Relaxed point defects in Zn3Sb2O8 (C2/c)

Each is one defect in a periodic cell, named by the atoms that it adds and removes. Nearby atoms may have rearranged, and its site needn't be the most stable one. Unless it was free, the lattice is the bulk crystal's, which may come from another functional.

One interstitial Zn atom (O64Sb16Zn25, charge +2), loosely relaxed in r2SCAN:
105
Lattice="-4.6176 0 -8.5286 8.8168 -8.3967 -0.0431 -8.8168 -8.3967 0.0431" pbc="T T T"
Zn -1.67 -8.249 -8.519
Zn -6.052 -4.035 -8.459
Zn -10.437 -8.266 -8.34
O -0.135 -7.335 -7.756
O -4.826 -11.436 -7.72
O -8.899 -7.283 -7.679
O -4.515 -3.135 -7.707
O -4.68 -16.015 -7.603
O -0.207 -11.752 -7.628
O -4.723 -7.549 -7.635
O -8.915 -11.747 -7.542
Sb -4.526 -9.545 -7.473
Sb -0.121 -5.45 -7.491
O -2.097 -13.793 -7.35
Sb -8.896 -5.383 -7.379
Sb -4.503 -1.245 -7.421
O -7.005 -13.662 -7.309
O -6.64 -9.563 -7.271
O 2.261 -9.622 -7.337
O -2.612 -9.467 -7.339
O -2.14 -5.333 -7.323
O -6.979 -5.239 -7.271
O -11.398 -9.479 -7.213
Zn -6.712 -11.758 -7.126
Zn -1.273 -10.586 -6.468
Zn 3.148 -6.397 -6.477
Zn -5.655 -6.353 -6.397
Zn -1.246 -2.203 -6.395
O -4.406 -13.615 -5.531
O 3.991 -9.617 -5.487
O -4.842 -9.501 -5.485
O 0.027 -9.482 -5.511
O -0.404 -5.383 -5.5
Sb -2.481 -13.777 -5.385
O -0.415 -13.743 -5.442
Sb 1.951 -9.603 -5.354
O -8.789 -9.428 -5.435
O -4.387 -5.243 -5.445
Sb -6.872 -9.479 -5.262
Sb -2.454 -5.366 -5.331
O -2.3 -11.736 -5.244
O 2.132 -7.561 -5.231
O -2.274 -3.35 -5.188
O -2.47 -15.667 -5.053
O -6.839 -11.451 -5.139
O -6.703 -7.475 -5.129
O -2.431 -7.27 -5.106
O 1.925 -11.496 -4.973
Zn -0.891 -8.213 -4.397
Zn -5.327 -12.479 -4.277
Zn -9.771 -8.224 -4.287
Zn -5.342 -4.049 -4.273
Zn 5.043 -8.558 -4.227
Zn -3.735 -8.49 -4.223
Zn 0.61 -4.397 -4.179
Zn 0.631 -12.759 -4.135
O -2.215 -9.486 -3.533
O 2.169 -5.289 -3.504
O -2.239 -1.103 -3.454
O -2.42 -13.401 -3.376
O 2.054 -9.224 -3.369
Sb -2.292 -11.37 -3.284
O -6.737 -9.256 -3.293
O -2.353 -5.034 -3.337
Sb 2.203 -7.198 -3.242
O -6.661 -5.289 -3.23
Sb -2.209 -3.001 -3.195
O -4.308 -11.381 -3.052
O 4.123 -7.323 -3.06
Sb -6.595 -7.223 -3.137
O 0.16 -7.21 -3.098
O -0.274 -3.129 -3.059
O -8.634 -7.301 -2.988
O -4.676 -7.329 -3.01
O -4.252 -3.037 -3.023
O -0.341 -11.606 -2.842
Zn -3.373 -14.596 -2.125
Zn -7.763 -10.455 -2.089
Zn 1.133 -10.371 -2.137
Zn -3.378 -6.175 -2.116
O -2.515 -11.43 -1.27
O -2.075 -7.354 -1.277
O 6.737 -7.359 -1.259
O 2.337 -11.594 -1.224
O 1.887 -7.217 -1.249
O 2.355 -3.163 -1.217
O -2.513 -3.057 -1.207
Sb -0.163 -15.726 -1.061
Sb 4.273 -11.397 -1.08
O -6.865 -7.25 -1.14
Sb -0.154 -7.202 -1.116
Sb -4.545 -11.416 -1.045
Zn -0.728 -12.184 -0.898
O 0.019 -9.246 -0.946
O -4.505 -5.074 -0.893
O 4.4 -5.044 -0.94
O 0.037 -0.918 -0.908
O 0.088 -13.85 -0.803
Zn 2.002 -13.476 -0.774
O 4.268 -9.506 -0.822
O -0.147 -5.31 -0.818
O -4.535 -9.527 -0.734
Zn 5.811 -8.59 -0.078
Zn -3.018 -8.513 -0.08
Zn 1.388 -4.389 -0.094

One interstitial Sb atom (O64Sb17Zn24, charge +5), loosely relaxed in r2SCAN:
105
Lattice="-4.6176 0 -8.5286 8.8168 -8.3967 -0.0431 -8.8168 -8.3967 0.0431" pbc="T T T"
Zn -10.543 -8.263 -8.471
Zn -1.616 -8.174 -8.45
O -0.014 -7.307 -7.767
Zn -6.836 -11.492 -7.712
O -9.06 -7.253 -7.723
O -4.461 -3.276 -7.743
O -4.691 -15.535 -7.616
O -0.239 -11.775 -7.645
O -8.916 -11.738 -7.575
O -4.791 -11.552 -7.595
O -4.634 -7.564 -7.623
Sb -4.708 -13.52 -7.465
Sb -8.841 -5.387 -7.5
Sb 0.022 -5.416 -7.501
O -6.751 -13.466 -7.397
Sb -4.462 -9.563 -7.435
O 2.365 -9.575 -7.351
O -2.542 -9.51 -7.38
O -2.029 -5.384 -7.367
Sb -4.459 -1.436 -7.405
O -2.602 -13.555 -7.304
O -6.592 -9.523 -7.326
O -6.953 -5.29 -7.348
O -11.415 -9.418 -7.206
Zn -1.242 -10.584 -6.404
Zn -5.618 -6.38 -6.42
Zn -1.233 -2.188 -6.432
O -0.414 -13.682 -5.603
O 0.088 -9.438 -5.556
O -4.456 -13.626 -5.493
O -4.842 -9.532 -5.488
O 4.074 -9.487 -5.497
O -8.833 -9.391 -5.459
O -0.311 -5.403 -5.536
O -4.341 -5.268 -5.492
Zn 4.344 -7.445 -5.35
Sb -2.402 -5.404 -5.399
Sb -2.383 -13.635 -5.3
Sb -6.91 -9.526 -5.313
Sb 1.999 -9.549 -5.349
O -2.293 -11.66 -5.154
O -6.869 -11.465 -5.227
O -6.726 -7.508 -5.212
O 2.252 -7.542 -5.204
O -2.233 -3.372 -5.232
O -2.535 -15.535 -5.126
O 2.052 -11.462 -5.12
O -2.423 -7.3 -5.131
Zn -0.914 -8.254 -4.401
Zn -5.275 -4.061 -4.358
Zn 0.672 -12.62 -4.333
Zn -5.421 -12.379 -4.251
Zn -9.967 -8.28 -4.31
Zn 0.652 -4.333 -4.25
Zn -3.738 -8.535 -4.208
O -2.213 -9.451 -3.45
O 2.154 -5.253 -3.432
O -2.357 -5.048 -3.387
O -2.337 -1.134 -3.397
O -2.326 -13.378 -3.328
O -6.769 -9.267 -3.33
O 2.219 -9.254 -3.322
Sb -6.635 -7.253 -3.251
O -6.701 -5.286 -3.344
O 4.142 -7.288 -3.186
Sb 2.162 -7.156 -3.227
Sb -2.165 -3.047 -3.237
O -0.242 -11.497 -3.069
O -4.25 -11.422 -3.065
Sb -2.174 -11.333 -3.128
Zn 4.574 -9.205 -3.076
O -4.72 -7.329 -3.055
O 0.164 -7.322 -3.078
O -0.249 -3.112 -3.066
O -4.268 -2.97 -3.057
O -8.691 -7.317 -3.049
Zn -3.356 -14.565 -2.155
Zn -3.366 -6.224 -2.197
Zn -7.783 -10.423 -2.075
Zn 1.058 -10.384 -2.136
Zn 1.984 -13.372 -1.351
O 6.741 -7.363 -1.318
O 2.379 -11.51 -1.243
O -2.559 -11.327 -1.177
O -2.088 -7.326 -1.229
O 1.91 -7.259 -1.243
O -6.916 -7.136 -1.228
O 2.33 -3.16 -1.226
O -2.512 -3.128 -1.237
Sb -0.176 -15.672 -1.135
Sb -4.575 -11.402 -1.102
Sb 4.298 -11.41 -1.078
Sb -0.156 -7.271 -1.095
O 4.366 -9.462 -0.981
O -4.547 -5.079 -0.964
O 0.023 -13.674 -0.898
O -0.003 -9.311 -0.887
O -0.092 -5.368 -0.908
O 4.453 -5.045 -0.942
O 0.099 -0.824 -0.793
O -4.61 -9.511 -0.73
Zn 1.485 -4.55 -0.191
Zn -3.081 -8.513 -0.122
Zn 5.894 -8.553 -0.043
Zn -1.373 -4.147 -0.042

One interstitial Sb atom (O64Sb17Zn24, charge +3), loosely relaxed in r2SCAN:
105
Lattice="-4.6176 0 -8.5286 8.8168 -8.3967 -0.0431 -8.8168 -8.3967 0.0431" pbc="T T T"
Zn -1.653 -8.221 -8.508
Zn -10.485 -8.251 -8.443
Zn -6.037 -4.041 -8.43
O -0.1 -7.306 -7.816
O -4.635 -15.969 -7.691
Zn -6.899 -11.482 -7.674
O -4.831 -11.451 -7.686
O -8.974 -7.276 -7.732
O -4.504 -3.129 -7.684
O -9.007 -11.711 -7.619
O -0.18 -11.722 -7.63
O -4.654 -7.532 -7.626
Sb -0.107 -5.41 -7.557
Sb -4.881 -13.505 -7.48
Sb -4.481 -9.535 -7.471
Sb -4.487 -1.232 -7.466
O -6.973 -13.482 -7.428
O -2.552 -9.504 -7.379
Sb -8.94 -5.389 -7.426
O -2.133 -5.359 -7.372
O -2.147 -13.667 -7.251
O 2.292 -9.601 -7.343
O -11.392 -9.455 -7.268
O -6.626 -9.494 -7.338
O -7.018 -5.266 -7.326
Zn -1.218 -10.56 -6.402
Zn -5.684 -6.364 -6.444
Zn -1.295 -2.208 -6.432
O -0.387 -5.399 -5.569
O -0.285 -13.727 -5.462
O -8.82 -9.472 -5.452
O -4.84 -9.512 -5.514
O 0.094 -9.407 -5.516
O 4.067 -9.41 -5.5
O -4.383 -5.279 -5.497
Sb 2.013 -9.517 -5.35
Sb -2.448 -5.415 -5.386
O -4.256 -13.668 -5.281
O -6.818 -11.482 -5.283
Sb -6.893 -9.531 -5.334
Zn 4.389 -7.369 -5.293
Sb -2.273 -13.673 -5.237
O -6.728 -7.515 -5.213
O 2.246 -7.498 -5.198
O -2.282 -3.387 -5.218
O -2.456 -15.583 -5.08
O -2.19 -11.675 -5.124
O 2.061 -11.424 -5.057
O -2.433 -7.312 -5.133
Zn -0.91 -8.23 -4.365
Zn 0.669 -4.345 -4.352
Zn -5.348 -12.397 -4.279
Zn -9.931 -8.347 -4.314
Zn -5.276 -4.058 -4.344
Zn 0.711 -12.609 -4.242
Zn -3.732 -8.566 -4.208
O 2.161 -5.219 -3.476
O -2.197 -9.45 -3.435
O -6.717 -9.299 -3.363
O -2.4 -5.071 -3.377
O -2.331 -1.168 -3.392
O -2.225 -13.372 -3.256
O 2.216 -9.209 -3.313
Sb -6.609 -7.271 -3.252
O -6.655 -5.301 -3.299
Sb 2.168 -7.117 -3.228
Sb -2.168 -3.079 -3.225
O -4.216 -11.397 -3.088
Sb -2.135 -11.336 -3.107
Zn 4.576 -9.214 -3.097
O -8.654 -7.387 -3.098
O -4.696 -7.334 -3.076
O 4.144 -7.289 -3.146
O 0.164 -7.234 -3.083
O -0.249 -3.164 -3.139
O -0.205 -11.463 -3.006
O -4.274 -2.975 -3.041
Zn -7.78 -10.464 -2.163
Zn -3.331 -14.546 -2.144
Zn 1.096 -10.348 -2.108
Zn -3.404 -6.215 -2.142
Zn 1.945 -13.41 -1.282
O 6.726 -7.396 -1.327
O -2.072 -7.315 -1.262
O -6.891 -7.221 -1.252
O 2.321 -3.154 -1.274
Sb -0.172 -15.779 -1.193
O 2.37 -11.534 -1.227
O -2.568 -11.331 -1.164
O 1.908 -7.194 -1.245
O -2.514 -3.142 -1.237
Sb -4.588 -11.381 -1.136
Sb 4.295 -11.431 -1.052
Sb -0.152 -7.187 -1.096
O 0.01 -13.828 -1.003
O 4.346 -9.475 -1.002
O 4.382 -5.028 -1.002
O 0.02 -0.952 -0.962
O 0.024 -9.221 -0.924
O -4.558 -5.079 -0.935
O -4.596 -9.485 -0.822
O -0.14 -5.295 -0.827
Zn -3.072 -8.5 -0.154
Zn 1.397 -4.377 -0.115
Zn 5.858 -8.54 -0.029

One interstitial Sb atom (O64Sb17Zn24, charge +4, atomic moments summing to 0.9 μB), loosely relaxed in r2SCAN:
105
Lattice="-4.6176 0 -8.5286 8.8168 -8.3967 -0.0431 -8.8168 -8.3967 0.0431" pbc="T T T"
Zn -10.498 -8.253 -8.489
Zn -1.65 -8.203 -8.47
Zn -6.037 -4.055 -8.438
O -0.072 -7.304 -7.793
O -4.661 -15.779 -7.693
Zn -6.859 -11.506 -7.714
O -9.007 -7.277 -7.737
O -4.5 -3.128 -7.707
O -8.956 -11.729 -7.598
O -0.205 -11.739 -7.636
O -4.802 -11.535 -7.632
O -4.651 -7.565 -7.61
Sb -4.824 -13.575 -7.478
Sb -4.471 -9.571 -7.455
Sb -8.951 -5.392 -7.458
Sb -0.06 -5.413 -7.522
O -6.861 -13.504 -7.413
O -2.547 -9.515 -7.372
O -2.092 -5.358 -7.362
Sb -4.483 -1.245 -7.446
O -2.231 -13.67 -7.273
O 2.318 -9.552 -7.345
O -6.608 -9.534 -7.337
O -7.03 -5.277 -7.337
O -11.401 -9.404 -7.25
Zn -5.677 -6.362 -6.455
Zn -1.287 -2.201 -6.451
Zn -1.216 -10.566 -6.398
O -0.315 -13.719 -5.501
O -8.826 -9.454 -5.47
O -4.841 -9.548 -5.499
O 0.092 -9.406 -5.525
O 4.073 -9.422 -5.5
O -0.354 -5.403 -5.544
O -4.372 -5.266 -5.517
O -4.335 -13.666 -5.44
Sb -2.436 -5.409 -5.386
Sb -2.29 -13.665 -5.269
O -6.842 -11.492 -5.258
Sb -6.901 -9.549 -5.331
Sb 2.009 -9.512 -5.346
O -6.719 -7.529 -5.228
O 2.259 -7.499 -5.187
Zn 4.384 -7.418 -5.234
O -2.258 -3.379 -5.218
O -2.492 -15.563 -5.068
O -2.237 -11.677 -5.148
O 2.069 -11.422 -5.095
O -2.43 -7.307 -5.138
Zn -0.912 -8.228 -4.367
Zn -5.253 -4.029 -4.374
Zn 0.718 -12.601 -4.295
Zn -5.372 -12.393 -4.292
Zn -9.932 -8.329 -4.334
Zn 0.665 -4.345 -4.294
Zn -3.736 -8.552 -4.226
O -2.207 -9.454 -3.454
O 2.176 -5.232 -3.455
O -6.755 -9.286 -3.355
O -2.403 -5.062 -3.378
O -2.311 -1.153 -3.387
O -2.285 -13.376 -3.297
O 2.193 -9.217 -3.314
Sb -6.613 -7.261 -3.274
O -6.661 -5.292 -3.335
Sb 2.153 -7.131 -3.212
Sb -2.167 -3.069 -3.222
O -4.233 -11.423 -3.087
Sb -2.154 -11.336 -3.126
O -8.672 -7.335 -3.11
O -4.704 -7.339 -3.074
O 4.139 -7.288 -3.142
O 0.152 -7.244 -3.065
O -0.251 -3.158 -3.091
O -0.223 -11.488 -3.04
Zn 4.619 -9.191 -3.038
O -4.271 -2.954 -3.047
Zn -3.341 -14.544 -2.143
Zn -7.777 -10.46 -2.123
Zn 1.07 -10.367 -2.124
Zn -3.398 -6.223 -2.149
Zn 1.976 -13.392 -1.345
O 6.73 -7.381 -1.34
O -6.906 -7.186 -1.268
Sb -0.174 -15.736 -1.209
O 2.367 -11.518 -1.232
O -2.561 -11.346 -1.179
O -2.083 -7.328 -1.247
O 1.899 -7.223 -1.232
O 2.326 -3.161 -1.241
O -2.52 -3.138 -1.232
Sb -4.581 -11.398 -1.127
Sb 4.291 -11.42 -1.06
Sb -0.161 -7.219 -1.073
O 0.021 -13.764 -0.952
O 4.35 -9.466 -0.985
O -4.579 -5.076 -0.955
O 4.415 -5.04 -0.967
O 0.009 -9.268 -0.905
O 0.052 -0.89 -0.911
O -4.589 -9.506 -0.788
O -0.138 -5.326 -0.797
Zn -3.07 -8.505 -0.12
Zn 1.406 -4.415 -0.106
Zn 5.866 -8.53 -0.037

O in place of one Zn atom (O65Sb16Zn23, charge +2), loosely relaxed in r2SCAN:
104
Lattice="-4.6176 0 -8.5286 8.8168 -8.3967 -0.0431 -8.8168 -8.3967 0.0431" pbc="T T T"
Zn -6.043 -12.453 -8.439
Zn -1.624 -8.227 -8.431
O -8.895 -7.31 -7.756
O -0.057 -7.316 -7.788
Zn -6.526 -3.394 -7.802
O -4.502 -11.56 -7.654
O -4.639 -7.566 -7.688
O -4.703 -15.924 -7.617
O -9.11 -11.776 -7.582
O -0.145 -11.754 -7.616
O -4.609 -3.046 -7.647
Sb -8.905 -5.418 -7.45
Sb -0.12 -5.414 -7.484
Sb -4.474 -9.67 -7.4
O 2.271 -9.671 -7.383
Sb -4.442 -1.103 -7.445
O -2.116 -13.774 -7.323
O -7.014 -13.633 -7.269
O -6.505 -9.572 -7.298
O -2.564 -9.456 -7.278
O -11.348 -9.435 -7.279
O -2.125 -5.524 -7.317
O -6.966 -5.213 -7.31
Zn -1.249 -10.621 -6.416
Zn -5.653 -6.365 -6.439
Zn 3.12 -6.343 -6.427
Zn -1.263 -2.198 -6.394
O 0.059 -9.451 -5.552
O -0.381 -13.811 -5.51
O -4.359 -13.663 -5.477
O 4.016 -9.51 -5.521
O -8.755 -9.444 -5.488
O -0.388 -5.393 -5.485
O -4.366 -5.257 -5.511
O -4.785 -9.575 -5.44
Sb 1.978 -9.576 -5.353
Sb -2.441 -5.389 -5.351
Sb -2.43 -13.803 -5.338
Sb -6.835 -9.572 -5.305
O -2.267 -11.765 -5.192
O 2.021 -11.504 -5.212
O 2.117 -7.556 -5.223
O -6.64 -7.547 -5.182
O -2.268 -3.364 -5.18
O -2.428 -15.701 -5.05
O -6.81 -11.472 -5.026
O -2.45 -7.29 -5.022
Zn -0.907 -8.249 -4.415
Zn 0.687 -12.789 -4.266
Zn -5.287 -12.439 -4.314
Zn -9.7 -8.242 -4.314
Zn 0.682 -4.324 -4.279
Zn -5.282 -4.051 -4.326
Zn 5.107 -8.564 -4.187
Zn -3.726 -8.569 -4.139
O -6.597 -5.292 -3.465
O 2.185 -5.314 -3.502
O -2.175 -1.135 -3.465
O -2.175 -9.513 -3.439
O 2.037 -9.253 -3.37
O -2.347 -13.446 -3.347
O -6.762 -9.226 -3.319
O -2.356 -5.051 -3.338
Sb -2.179 -11.424 -3.196
Sb -6.587 -7.192 -3.184
Sb 2.233 -7.207 -3.243
Sb -2.195 -3.035 -3.177
O -0.248 -11.581 -3.097
O 0.155 -7.247 -3.066
O -4.241 -11.432 -3.014
O -4.669 -7.37 -2.96
O 4.138 -7.371 -3.019
O -8.632 -7.219 -3.037
O -0.263 -3.202 -3.009
O -4.244 -3.026 -3.043
Zn 1.088 -10.532 -2.197
Zn -7.85 -10.354 -2.156
Zn -3.357 -14.595 -2.124
Zn -3.371 -6.189 -2.126
O 6.765 -7.372 -1.316
O 2.309 -3.087 -1.304
O 2.353 -11.583 -1.217
O -2.47 -11.45 -1.205
O -1.995 -7.269 -1.176
O 1.873 -7.282 -1.234
O -6.909 -7.211 -1.194
O -2.518 -3.029 -1.176
Sb -0.133 -15.593 -1.099
Sb 4.268 -11.423 -1.103
Sb -0.104 -7.531 -1.134
Sb -4.496 -11.444 -1.025
O 4.418 -5.056 -0.955
O 0.022 -9.447 -0.914
O -4.403 -5.055 -0.901
O 0.536 -4.815 -0.939
O 0.045 -0.834 -0.907
O -0.133 -13.699 -0.812
O -4.498 -9.54 -0.773
O 4.262 -9.525 -0.794
Zn 5.832 -8.584 -0.162
O 1.267 -4.167 -0.235
Zn 1.405 -12.803 -0.059
Zn -2.978 -8.565 -0.029
Zn -5.81 -8.25 0.022

O in place of one Zn atom (O65Sb16Zn23, charge -2), loosely relaxed in r2SCAN:
104
Lattice="-4.6176 0 -8.5286 8.8168 -8.3967 -0.0431 -8.8168 -8.3967 0.0431" pbc="T T T"
Zn -6.058 -12.423 -8.433
Zn -10.408 -8.228 -8.439
Zn -1.601 -8.186 -8.36
Zn -5.972 -3.886 -8.391
O -8.859 -7.258 -7.752
O -4.497 -11.486 -7.72
O -0.019 -7.29 -7.723
O -4.66 -15.928 -7.591
O -9.039 -11.745 -7.568
O -0.259 -11.737 -7.626
O -4.712 -7.552 -7.605
O -4.506 -3.035 -7.607
Sb -4.505 -9.579 -7.449
Sb -8.866 -5.363 -7.448
Sb -0.112 -5.378 -7.448
Sb -4.468 -1.174 -7.441
O -2.102 -13.764 -7.327
O -6.537 -9.602 -7.272
O 2.273 -9.518 -7.336
O -2.083 -5.487 -7.299
O -6.983 -13.622 -7.246
O -11.366 -9.351 -7.205
O -2.584 -9.42 -7.239
O -6.957 -5.172 -7.244
Zn -1.258 -10.577 -6.396
Zn 3.132 -6.371 -6.41
Zn -5.668 -6.346 -6.389
Zn -1.281 -2.196 -6.439
O -0.358 -13.753 -5.497
O -4.328 -13.639 -5.502
O -4.792 -9.553 -5.454
O 4.019 -9.516 -5.495
O -8.759 -9.428 -5.5
O 0.051 -9.444 -5.505
O -4.36 -5.271 -5.463
Sb 1.983 -9.573 -5.364
Sb -2.425 -5.369 -5.384
O -0.358 -5.339 -5.434
Sb -2.401 -13.78 -5.335
Sb -6.841 -9.586 -5.282
O -2.241 -11.76 -5.177
O 2.141 -7.551 -5.193
O -6.658 -7.544 -5.161
O -2.282 -3.33 -5.198
O 2.002 -11.474 -5.083
O -2.369 -15.67 -5.046
O -6.803 -11.48 -4.997
O -2.411 -7.266 -4.99
Zn -5.274 -12.445 -4.295
Zn 5.115 -8.53 -4.251
Zn -9.672 -8.26 -4.263
Zn -0.875 -8.223 -4.324
Zn -5.266 -4.02 -4.331
Zn 0.7 -12.734 -4.213
Zn -3.72 -8.537 -4.176
Zn 0.698 -4.364 -4.132
O -2.182 -9.521 -3.501
O -6.589 -5.299 -3.455
O 2.253 -5.342 -3.525
O -2.198 -1.097 -3.483
O 2.075 -9.261 -3.38
O -2.422 -5.008 -3.38
O -2.314 -13.44 -3.337
O -6.778 -9.221 -3.297
Sb -2.174 -11.406 -3.169
Sb -6.572 -7.199 -3.165
Sb 2.258 -7.23 -3.194
Sb -2.178 -3.003 -3.202
O 4.189 -7.336 -3.066
O 0.212 -7.229 -3.055
O -0.252 -3.047 -3.108
O -0.242 -11.546 -3.016
O -4.191 -11.434 -3.045
O -4.652 -7.35 -2.966
O -8.621 -7.195 -3.006
O -4.239 -2.985 -3.041
Zn -3.336 -14.596 -2.111
Zn 1.067 -10.384 -2.126
Zn -3.266 -6.223 -2.094
Zn -7.727 -10.476 -2.013
O -2.016 -7.488 -1.288
O 1.971 -7.467 -1.262
O 6.795 -7.36 -1.299
O -0.859 -5.143 -1.269
O 2.392 -3.179 -1.306
O 2.367 -11.553 -1.25
O -2.487 -11.41 -1.193
O -6.875 -7.194 -1.172
O -2.504 -2.915 -1.211
Sb -0.101 -15.602 -1.058
Sb 4.294 -11.38 -1.096
Sb -0.094 -7.191 -1.075
Sb -4.578 -11.429 -1.037
O 0.029 -9.258 -0.902
O 4.518 -5.052 -0.92
O -4.313 -5.015 -0.912
O 0.069 -0.824 -0.916
O -0.111 -13.701 -0.769
O 4.269 -9.492 -0.771
O 0.582 -5.402 -0.781
O -4.503 -9.515 -0.743
Zn 1.427 -12.749 -0.06
Zn -2.954 -8.61 -0.054
Zn 5.839 -8.556 -0.125

O in place of one Zn atom (O65Sb16Zn23, charge +1, atomic moments summing to 0.9 μB), loosely relaxed in r2SCAN:
104
Lattice="-4.6176 0 -8.5286 8.8168 -8.3967 -0.0431 -8.8168 -8.3967 0.0431" pbc="T T T"
Zn -10.428 -8.277 -8.492
Zn -6.051 -12.455 -8.43
Zn -1.61 -8.221 -8.426
O -8.888 -7.315 -7.785
O -0.044 -7.322 -7.764
Zn -6.533 -3.399 -7.803
O -4.504 -11.524 -7.695
O -4.611 -7.529 -7.667
O -4.699 -15.953 -7.603
O -9.103 -11.776 -7.595
O -0.145 -11.754 -7.618
O -4.647 -3.07 -7.559
Sb -8.903 -5.427 -7.46
Sb -0.129 -5.42 -7.473
Sb -4.473 -9.636 -7.419
O 2.248 -9.647 -7.362
Sb -4.453 -1.151 -7.442
O -2.112 -13.771 -7.326
O -7.014 -13.634 -7.263
O -6.501 -9.535 -7.312
O -11.358 -9.44 -7.263
O -2.559 -9.45 -7.28
O -2.107 -5.512 -7.284
O -6.972 -5.222 -7.309
Zn -1.245 -10.606 -6.413
Zn -5.646 -6.351 -6.433
Zn 3.118 -6.35 -6.432
Zn -1.261 -2.208 -6.402
O -0.377 -13.807 -5.513
O -4.351 -13.65 -5.499
O -4.781 -9.551 -5.456
O 0.052 -9.457 -5.515
O 4.008 -9.514 -5.51
O -8.756 -9.432 -5.499
O -0.37 -5.382 -5.465
O -4.359 -5.282 -5.466
Sb -2.425 -13.798 -5.336
Sb -6.835 -9.558 -5.317
Sb 1.975 -9.572 -5.342
Sb -2.427 -5.394 -5.348
O -2.249 -11.764 -5.19
O 2.009 -11.499 -5.186
O 2.123 -7.553 -5.219
O -6.639 -7.534 -5.179
O -2.272 -3.36 -5.179
O -2.419 -15.696 -5.053
O -6.797 -11.459 -5.049
O -2.428 -7.289 -4.981
Zn -0.894 -8.248 -4.364
Zn -5.284 -12.436 -4.318
Zn -9.7 -8.247 -4.298
Zn 0.694 -4.309 -4.273
Zn -5.282 -4.049 -4.327
Zn 0.683 -12.785 -4.249
Zn 5.104 -8.565 -4.2
Zn -3.717 -8.559 -4.145
O -6.599 -5.292 -3.45
O 2.203 -5.312 -3.525
O -2.185 -1.125 -3.464
O -2.175 -9.516 -3.426
O 2.044 -9.248 -3.359
O -2.33 -13.452 -3.347
O -6.756 -9.221 -3.329
O -2.343 -5.039 -3.328
Sb -2.174 -11.426 -3.189
Sb -6.581 -7.194 -3.177
Sb 2.244 -7.202 -3.242
Sb -2.186 -3.027 -3.182
O -0.243 -11.581 -3.066
O 0.178 -7.222 -3.055
O -0.259 -3.157 -3.052
O -4.213 -11.445 -3.037
O 4.153 -7.361 -3.035
O -8.626 -7.223 -3.025
O -4.241 -3.02 -3.047
O -4.664 -7.371 -2.95
Zn 1.074 -10.497 -2.167
Zn -3.337 -14.608 -2.123
Zn -7.808 -10.385 -2.15
Zn -3.36 -6.184 -2.129
O 2.349 -3.149 -1.413
O 6.782 -7.384 -1.317
O 2.356 -11.577 -1.223
O -2.477 -11.45 -1.201
O 1.918 -7.262 -1.234
O -6.899 -7.222 -1.184
O -1.968 -7.249 -1.178
O -2.514 -3.019 -1.178
Sb -0.119 -15.615 -1.079
Sb 4.275 -11.415 -1.11
Sb -0.063 -7.424 -1.111
Sb -4.524 -11.469 -1.045
O 4.446 -5.075 -0.953
O 0.196 -4.984 -0.993
O 0.04 -9.365 -0.915
O -4.403 -5.048 -0.908
O 0.06 -0.858 -0.906
O -0.127 -13.719 -0.782
O -4.507 -9.556 -0.79
O 4.268 -9.52 -0.802
O 1.009 -4.306 -0.376
Zn 1.409 -12.793 -0.065
Zn -2.971 -8.588 -0.102
Zn 5.831 -8.57 -0.148
